Relaxed crystal structures

WPt (Pmma), relaxed in r2SCAN:
{"group": "Pmma", "cell": {"a": 4.485, "b": 2.74, "c": 4.963}, "sites": [["W", "2e", 0.25, 0, 0.1626], ["Pt", "2f", 0.25, 0.5, 0.6626]]}

TcRu (Pmma), relaxed in r2SCAN:
{"group": "Pmma", "cell": {"a": 4.301, "b": 2.727, "c": 4.712}, "sites": [["Tc", "2e", 0.25, 0, 0.1664], ["Ru", "2f", 0.25, 0.5, 0.672]]}

MgAl (Pmma), relaxed in r2SCAN:
{"group": "Pmma", "cell": {"a": 4.885, "b": 2.975, "c": 5.178}, "sites": [["Mg", "2e", 0.25, 0, 0.1689], ["Al", "2f", 0.25, 0.5, 0.6577]]}

LiB (Pmma), relaxed in PBEsol:
{"group": "Pmma", "cell": {"a": 3.081, "b": 3.596, "c": 5.109}, "sites": [["Li", "2e", 0.25, 0, 0.286], ["B", "2f", 0.25, 0.5, 0.5288]]}

VCo (Pmma), no spin, relaxed in r2SCAN:
{"group": "Pmma", "cell": {"a": 4.124, "b": 2.548, "c": 4.37}, "sites": [["V", "2e", 0.25, 0, 0.2082], ["Co", "2f", 0.25, 0.5, 0.6882]]}

VRh (Cmmm), relaxed in r2SCAN:
{"group": "Cmmm", "cell": {"a": 5.847, "b": 6.687, "c": 2.765}, "sites": [["V", "4g", 0.2105, 0, 0], ["Rh", "4j", 0, 0.2873, 0.5]]}

TcBe (Pmma), relaxed in PBEsol:
{"group": "Pmma", "cell": {"a": 3.942, "b": 2.809, "c": 4.056}, "sites": [["Tc", "2e", 0.25, 0, 0.1768], ["Be", "2f", 0.25, 0.5, 0.6632]]}

LiAl (Pmma), relaxed in r2SCAN:
{"group": "Pmma", "cell": {"a": 4.46, "b": 2.851, "c": 5.064}, "sites": [["Li", "2e", 0.25, 0, 0.1596], ["Al", "2f", 0.25, 0.5, 0.6553]]}

TcRh (Pmma), relaxed in r2SCAN:
{"group": "Pmma", "cell": {"a": 4.315, "b": 2.687, "c": 4.767}, "sites": [["Tc", "2e", 0.25, 0, 0.1612], ["Rh", "2f", 0.25, 0.5, 0.6647]]}

TcNi (Pmma), relaxed in r2SCAN:
{"group": "Pmma", "cell": {"a": 4.184, "b": 2.581, "c": 4.538}, "sites": [["Tc", "2e", 0.25, 0, 0.1633], ["Ni", "2f", 0.25, 0.5, 0.6495]]}

TcCo (Pmma), relaxed in r2SCAN:
{"group": "Pmma", "cell": {"a": 4.2, "b": 2.615, "c": 4.477}, "sites": [["Tc", "2e", 0.25, 0, 0.1735], ["Co", "2f", 0.25, 0.5, 0.6634]]}

RuOs (Pmma), relaxed in r2SCAN:
{"group": "Pmma", "cell": {"a": 4.292, "b": 2.716, "c": 4.716}, "sites": [["Os", "2e", 0.25, 0, 0.1653], ["Ru", "2f", 0.25, 0.5, 0.6667]]}

MoNi (Pmma), relaxed in PBEsol:
{"group": "Pmma", "cell": {"a": 4.23, "b": 2.596, "c": 4.624}, "sites": [["Mo", "2e", 0.25, 0, 0.1741], ["Ni", "2f", 0.25, 0.5, 0.6566]]}
